Relaxed structures: amorphous Ge18.5Si15Se66.5

A learned potential made each cell by melting and quenching, and set its density. DFT then relaxed only the atoms.

A cell of the glass (Ge15Se53Si12), relaxed in r2SCAN-D3:
80
Lattice="13.8551 0 0 0 13.8551 0 0 0 13.8551" pbc="T T T"
Ge 5.867 0.255 0.349
Ge 3.016 1.282 0.291
Si 1.87 4.619 0.336
Se 4.497 8.706 0.292
Se 10.992 13.017 0.747
Si 2.928 7.183 0.981
Ge 8.879 0.085 1.065
Se 7.138 12.231 1.289
Se 0.997 0.785 1.398
Si 2.94 9.974 1.354
Se 13.816 4.233 1.533
Se 3.566 5.152 1.782
Se 4.774 1.657 1.878
Ge 1.441 12.395 1.888
Se 1.814 8.398 2.534
Se 3.593 11.717 2.695
Se 8.897 1.583 2.943
Se 13.608 11.529 3.358
Ge 7.161 11.252 3.769
Se 6.237 9.3 3.928
Se 9.43 11.874 4.11
Se 13.171 1.099 4.509
Si 8.508 0.065 4.556
Se 5.507 5.046 4.772
Se 6.221 13.349 4.759
Se 2.57 2.752 5.002
Si 0.141 12.914 5.116
Se 1.9 6.583 5.379
Ge 3.442 4.809 5.848
Se 2.332 13.043 5.78
Si 0.496 2.475 5.914
Se 12.846 4.164 5.863
Se 8.884 0.888 6.628
Ge 6.24 3.567 6.703
Si 0.156 5.925 6.716
Se 12.144 7.253 6.828
Se 12.991 12.273 7.063
Se 4.403 10.681 7.199
Ge 7.01 13.336 7.152
Se 8.35 4.798 7.332
Se 8.005 11.305 7.706
Ge 1.106 13.443 7.785
Ge 4.435 7.378 7.908
Se 1.098 9.314 7.979
Se 0.616 1.865 8.129
Se 4.355 4.671 8.089
Se 5.233 0.479 8.322
Si 6.203 10.105 8.535
Se 6.809 7.985 8.555
Ge 12.773 8.65 8.646
Se 1.089 5.419 8.702
Se 10.779 9.92 8.772
Ge 4.233 12.229 8.991
Si 8.819 4.489 9.503
Si 1.502 7.6 9.455
Se 9.804 2.402 9.807
Se 2.067 12.673 9.81
Se 10.315 6.16 9.924
Se 3.568 7.674 10.265
Se 5.553 11.067 10.546
Se 6.903 4.866 10.713
Se 13.467 7.846 10.767
Si 10.39 10.337 10.995
Se 9.289 12.35 11.164
Se 12.603 0.424 11.382
Se 13.046 4.17 11.42
Ge 11.403 2.477 11.555
Ge 9.642 6.759 12.094
Se 8.889 9.029 12.109
Se 12.34 10.79 12.1
Si 11.209 12.754 12.317
Se 2.555 3.053 12.68
Se 7.861 5.354 12.801
Se 4.121 13.522 12.772
Se 1.655 6.551 13.038
Se 7.766 1.216 13.165
Ge 12.266 4.613 13.606
Se 10.623 2.917 13.753
Se 11.3 6.767 13.827
Se 1.471 11.04 13.81

A cell of the glass (Ge15Se54Si12), relaxed in r2SCAN-D3:
81
Lattice="13.9168 0 0 0 13.9168 0 0 0 13.9168" pbc="T T T"
Se 13.724 2.675 0.395
Ge 11.403 11.026 0.446
Ge 11.386 7.114 0.472
Se 9.983 12.919 0.479
Se 3.923 7.92 0.575
Ge 13.312 4.821 1.346
Si 0.789 10.537 1.408
Se 3.846 2.538 1.486
Se 13.184 12.198 1.489
Se 2.919 11.303 1.645
Se 10.835 9.081 1.733
Ge 1.54 2.58 1.997
Se 11.127 5.361 2.086
Se 5.382 13.376 2.635
Se 1.149 4.725 3
Se 0.293 8.91 2.962
Si 3.819 1.02 3.193
Se 1.544 0.636 3.346
Se 4.133 9.101 4.096
Se 9.57 10.992 4.274
Ge 1.862 9.282 4.675
Se 11.934 2.78 4.844
Ge 6.131 13.876 4.822
Se 8.419 0.515 4.953
Se 8.272 3.993 5.205
Se 4.52 1.612 5.298
Se 5.362 5.857 5.272
Ge 13.553 4.626 5.407
Se 12.678 12.841 5.522
Si 3.974 7.584 5.805
Si 8.434 12.312 5.796
Si 11.085 11.27 5.927
Si 10.45 3.991 6.014
Se 1.712 7.301 6.004
Se 1.966 11.163 6.147
Se 11.267 6.082 6.166
Se 8.322 8.202 6.245
Se 6.228 11.91 6.161
Se 12.403 9.487 6.495
Se 1.53 3.478 6.717
Si 6.537 7.014 6.863
Si 13.733 11.338 6.855
Si 7.958 3.606 7.42
Se 9.728 11.996 7.626
Se 4.869 8.255 7.782
Se 6.609 1.882 8.04
Ge 9.692 6.999 7.961
Se 10.045 3.186 8.129
Se 12.591 1.263 8.432
Se 7.415 5.618 8.491
Ge 0.725 2.449 8.64
Se 4.03 3.981 8.984
Se 13.479 11.534 9.145
Se 1.945 0.563 9.511
Si 13.712 13.724 9.736
Se 8.807 9.113 9.851
Se 7.117 10.757 9.9
Ge 5.766 2.788 10.114
Se 0.36 3.991 10.427
Se 9.331 0.225 10.621
Ge 2.533 4.859 10.636
Se 2.282 7.228 10.741
Se 7.656 3.766 11.182
Se 6.095 7.311 11.348
Se 5.145 0.857 11.385
Ge 6.178 9.652 11.759
Si 8.411 1.791 12.027
Se 4.127 10.809 11.969
Se 13.175 13.746 12.01
Se 11.505 10.351 12.096
Ge 9.466 9.12 12.165
Ge 3.997 6.903 12.351
Ge 10.837 0.163 12.463
Se 9.897 6.823 12.573
Se 3.701 4.577 12.697
Se 6.621 0.984 13.215
Se 0.894 9.775 13.164
Se 10.186 2.316 13.346
Se 7.733 10.008 13.523
Se 13.64 6.609 13.768
Si 3.083 9.888 13.765

A cell of the glass (Ge15Se54Si12), relaxed in r2SCAN-D3:
81
Lattice="13.9168 0 0 0 13.9168 0 0 0 13.9168" pbc="T T T"
Se 7.262 0.536 0.24
Si 2.12 5.79 0.288
Se 4.173 9.74 0.405
Si 8.879 9.282 0.458
Se 10.544 2.636 0.707
Se 7.298 7.674 0.79
Se 7.119 4.007 1.481
Se 0.245 5.147 1.527
Ge 11.756 8.053 1.49
Se 10.696 5.825 1.617
Se 3.951 6.02 1.591
Ge 8.413 5.937 2.019
Se 0.58 12.23 2.059
Ge 3.589 8.276 2.218
Se 10.113 9.809 2.232
Se 1.279 8.789 2.622
Se 4.035 12.842 3.543
Se 1.02 5.122 3.739
Si 1.803 13.28 3.694
Se 1.662 1.615 3.857
Se 4.952 8.765 4.009
Se 13.23 1.619 4.162
Se 7.649 2.187 4.31
Se 8.086 6.066 4.394
Ge 0.713 7.38 4.457
Se 12.225 7.547 4.688
Ge 2.934 9.853 5.017
Se 10.935 13.003 4.963
Se 7.325 12.558 5.092
Si 7.058 4.198 5.243
Se 4.777 4.471 5.495
Se 11.919 9.724 5.51
Se 0.838 12.383 5.571
Si 12.964 13.82 5.643
Ge 5.044 12.744 5.741
Si 7.371 0.721 6.064
Se 1.955 7.903 6.335
Se 5.266 0.806 7.016
Se 4.441 10.812 7.032
Si 10.527 13.236 7.207
Se 7.661 4.332 7.447
Si 5.493 5.007 7.593
Se 9.004 0.978 7.672
Ge 11.002 9.403 7.693
Se 12.567 0.13 7.885
Se 9.313 7.758 7.868
Se 5.192 7.216 8.112
Se 9.82 11.395 8.339
Ge 2.291 10.99 8.47
Se 11.079 4.705 8.796
Se 12.474 8.511 9.369
Se 4.598 4.058 9.485
Se 2.599 13.21 9.488
Se 1.856 6.573 9.641
Ge 10.726 6.916 9.593
Se 0.573 2.927 9.721
Si 4.088 6.266 9.865
Ge 12.331 3.588 10.487
Se 11.012 1.649 10.914
Se 3.496 10.289 10.927
Se 8.231 13.409 10.882
Ge 1.18 4.766 11.064
Si 2.324 12.226 11.497
Ge 6.439 1.091 11.661
Se 7.663 3.306 11.683
Se 9.708 6.758 11.778
Se 4.993 7.088 11.817
Se 12.99 5.252 12.068
Se 0.199 11.785 12.219
Si 3.414 8.564 12.543
Se 2.725 4.126 12.742
Se 10.594 8.662 12.869
Si 8.62 12.882 13.005
Se 1.377 7.68 13.101
Ge 11.522 1.077 13.153
Se 3.151 13.534 13.172
Se 7.537 10.9 13.437
Se 10.796 12.779 13.697
Se 13.767 1.526 13.789
Ge 8.339 2.74 13.814
Ge 0.887 13.325 13.898

A cell of the glass (Ge15Se53Si12), relaxed in r2SCAN-D3:
80
Lattice="13.8551 0 0 0 13.8551 0 0 0 13.8551" pbc="T T T"
Se 3.235 3.585 0.21
Se 8.779 3.657 1.063
Se 13.159 8.631 1.334
Se 9.286 7.436 1.554
Ge 10.874 9.172 1.592
Se 0.071 3.852 1.723
Se 7.08 12.13 1.731
Si 2.263 4.483 2.065
Se 2.629 6.743 2.129
Ge 6.435 9.631 2.178
Se 4.013 9.879 2.676
Se 10.552 10.587 3.505
Se 1.102 0.614 3.657
Se 10.225 1.055 3.843
Se 3.139 3.839 4.069
Se 9.975 4.628 4.109
Ge 3.567 6.164 4.209
Se 4.671 13.178 4.45
Se 12.286 7.355 4.522
Si 4.051 10.962 4.621
Se 5.831 6.671 4.708
Se 6.987 2.341 5.082
Si 9.261 2.698 5.126
Si 2.514 13.379 5.111
Si 10.87 9.035 5.156
Se 1.914 11.191 5.388
Se 13.33 3.48 5.484
Si 10.609 6.203 5.613
Se 9.017 7.836 5.746
Ge 0.312 1.31 5.777
Se 2.618 7.503 5.925
Ge 10.644 0.301 6.044
Se 5.489 10.149 6.213
Si 4.821 7.96 6.308
Se 9.009 12.51 6.531
Se 12.774 13.465 6.699
Se 2.283 0.826 6.991
Se 11.793 9.951 7.047
Se 10.04 2.283 7.22
Si 6.461 3 7.204
Se 4.358 3.925 7.191
Ge 13.013 4.218 7.704
Se 11.194 5.756 7.763
Se 7.769 4.738 7.929
Si 10.064 11.119 7.972
Se 1.155 5.196 8.583
Se 5.258 7.646 8.554
Se 8.113 10.114 8.57
Ge 5.582 5.331 8.651
Se 6.423 1.325 8.796
Se 12.663 2.663 9.439
Se 11.033 11.964 9.877
Se 8.923 8.611 10.181
Si 0.645 3.761 10.273
Se 4.046 10.616 10.522
Si 6.713 2.671 10.65
Se 5.32 4.498 10.837
Se 2.183 2.147 10.855
Se 8.962 3.023 10.953
Ge 10.612 9.995 11.193
Se 12.202 8.261 11.384
Se 7.416 11.898 11.666
Se 0.221 5.017 12.131
Se 8.177 6.162 12.225
Ge 2.468 10.79 12.316
Ge 5.416 10.932 12.444
Se 0.227 11.555 12.392
Se 0.666 1.397 12.52
Se 6.17 1.604 12.602
Se 2.043 8.484 12.796
Ge 13.69 9.262 12.954
Ge 8.419 2.212 13.127
Ge 8.241 8.359 13.141
Si 1.029 3.42 13.559
Se 5.716 8.849 13.64
Se 10.538 10.859 13.597
Se 9.829 0.341 13.655
Ge 10.065 5.504 13.674
Se 3.826 12.162 13.692
Ge 8.435 12.312 13.75

A cell of the glass (Ge15Se54Si12), relaxed in r2SCAN-D3:
81
Lattice="13.9168 0 0 0 13.9168 0 0 0 13.9168" pbc="T T T"
Si 1.159 11.132 0.186
Si 2.793 4.969 0.473
Se 3.359 11.682 0.517
Se 0.625 4.369 0.917
Se 7.08 11.355 0.949
Se 5.623 8.126 1.501
Si 4.374 2.92 1.569
Si 12.091 10.114 1.746
Se 0.463 9.817 1.921
Se 2.893 1.207 1.954
Se 12.629 1.603 2.103
Se 6.525 2.283 2.09
Si 13.151 13.323 2.146
Se 9.241 8.046 2.274
Ge 0.935 2.513 2.39
Se 3.824 4.94 2.518
Se 11.296 12.092 2.633
Ge 6.034 10.123 2.729
Se 11.467 8.299 3.009
Se 4.069 11.1 3.643
Se 0.897 12.86 3.657
Si 6.556 2.982 4.297
Se 6.655 5.232 4.676
Se 0.95 2.92 4.757
Se 7.21 9.738 4.752
Se 4.523 2.404 5.165
Se 8.542 2.381 5.248
Ge 0.782 0.619 5.35
Ge 5.352 10.954 5.643
Se 11.948 10.635 6.148
Se 6.455 13.02 6.121
Si 8.249 4.497 6.151
Se 0.815 8.238 6.172
Se 9.686 6.271 6.34
Ge 1.981 10.652 6.253
Se 3.524 5.818 6.365
Ge 4.691 0.579 6.621
Se 12.852 0.538 6.833
Se 2.444 13.742 6.905
Se 4.115 10.112 7.427
Ge 1.745 6.621 7.632
Ge 12.717 12.211 7.684
Se 13.77 5.158 7.949
Ge 12.999 9.124 7.866
Se 4.436 4.506 8.053
Se 8.016 4.07 8.402
Si 8.594 6.277 8.389
Se 6.778 7.618 8.391
Se 0.784 11.052 8.46
Se 5.047 1.45 8.844
Se 8.549 0.306 9.099
Ge 9.265 11.766 9.084
Se 3.029 7.488 9.636
Ge 5.301 6.063 9.749
Se 11.631 12.228 9.754
Se 5.604 13.315 9.831
Se 10.167 6.986 9.965
Si 13.584 5.089 10.212
Se 3.335 12.968 10.62
Se 11.836 3.709 10.78
Se 1.623 4.205 11.055
Se 13.667 7.183 11.129
Si 8.559 13.861 11.309
Si 1.873 6.429 11.389
Si 10.336 5.299 11.495
Se 5.234 9.728 11.597
Se 8.65 11.668 11.556
Se 8.19 4.527 11.793
Se 1.238 10.235 12.002
Se 6.602 0.984 12.148
Ge 3.443 11.151 12.126
Se 8.093 8.204 12.396
Se 10.197 1.079 12.516
Ge 8.315 2.432 12.898
Se 4.16 3.491 13.279
Se 2.848 7.023 13.368
Se 11.153 6.027 13.484
Se 11.322 9.904 13.532
Ge 6.483 9.428 13.628
Ge 9.895 8.026 13.907
Se 13.751 12.952 13.88

A cell of the glass (Ge15Se54Si12), relaxed in r2SCAN-D3:
81
Lattice="13.9168 0 0 0 13.9168 0 0 0 13.9168" pbc="T T T"
Se 13.523 6.078 0.066
Se 3.141 7.231 0.103
Si 7.198 13.58 0.096
Se 7.185 4.638 0.459
Si 1.025 7.953 0.451
Se 2.395 13.677 0.611
Ge 6.685 2.428 1.126
Se 2.499 3.545 1.141
Se 6.162 11.841 1.098
Ge 0.156 13.571 1.151
Si 10.363 8.124 1.263
Se 11.311 10.198 1.31
Se 8.489 0.936 1.511
Se 13.022 1.807 1.562
Se 8.156 8.674 1.804
Si 13.358 6.291 2.407
Si 0.865 2.797 2.585
Si 6.439 5.01 2.586
Se 0.599 8.248 2.66
Ge 7.942 11.272 2.707
Se 11.12 6.577 2.783
Se 5.22 6.939 2.798
Se 5.529 3.007 3.137
Se 0.198 12.267 3.077
Ge 2.562 13.262 3.088
Si 7.241 7.553 3.669
Se 13.907 4.605 3.805
Se 8.153 5.515 4.018
Se 1.998 1.691 4.115
Se 6.049 10.521 4.081
Se 11.651 13.64 5.313
Se 7.163 8.935 5.456
Se 2.979 9.367 5.48
Se 7.91 13.493 5.862
Se 4.202 5.511 6.149
Se 12.927 10.31 6.134
Se 9.771 2.99 6.373
Se 1.406 13.129 6.426
Ge 9.886 0.621 6.709
Si 13.111 12.563 6.682
Si 3.235 7.486 6.776
Ge 1.084 9.546 6.948
Se 0.96 7.155 7.196
Se 7.665 5.977 7.325
Se 4.758 12.012 7.588
Ge 6.893 12.993 7.919
Si 5.472 5.971 8.005
Se 12.93 3.156 8.348
Ge 10.572 2.931 8.605
Se 4.534 7.965 8.607
Ge 1.245 12.575 8.729
Se 12.841 12.911 8.931
Se 8.239 11.319 8.965
Se 9.959 0.656 9.072
Se 1.781 10.289 9.114
Se 6.257 0.809 9.42
Se 9.899 7.974 9.417
Se 2.05 4.58 9.487
Ge 8.495 6.099 9.531
Ge 4.529 13.122 9.683
Se 5.488 4.559 9.821
Ge 1.401 7.021 9.939
Si 13.815 4.273 10.124
Se 2.388 0.06 10.229
Se 9.559 4.136 10.374
Se 12.996 6.317 10.529
Se 6.589 6.31 10.956
Ge 7.371 11.45 11.176
Se 11.412 10.434 11.323
Se 5.032 11.703 11.516
Ge 9.811 8.742 11.643
Se 13.831 2.906 11.988
Se 2.77 5.806 12.092
Se 7.628 9.349 12.268
Se 8.661 13.057 12.347
Se 0.687 9.747 13.041
Se 10.33 7.02 13.188
Ge 1.268 4.341 13.269
Si 12.487 10.662 13.324
Se 12.62 12.918 13.258
Se 5.571 1.178 13.395
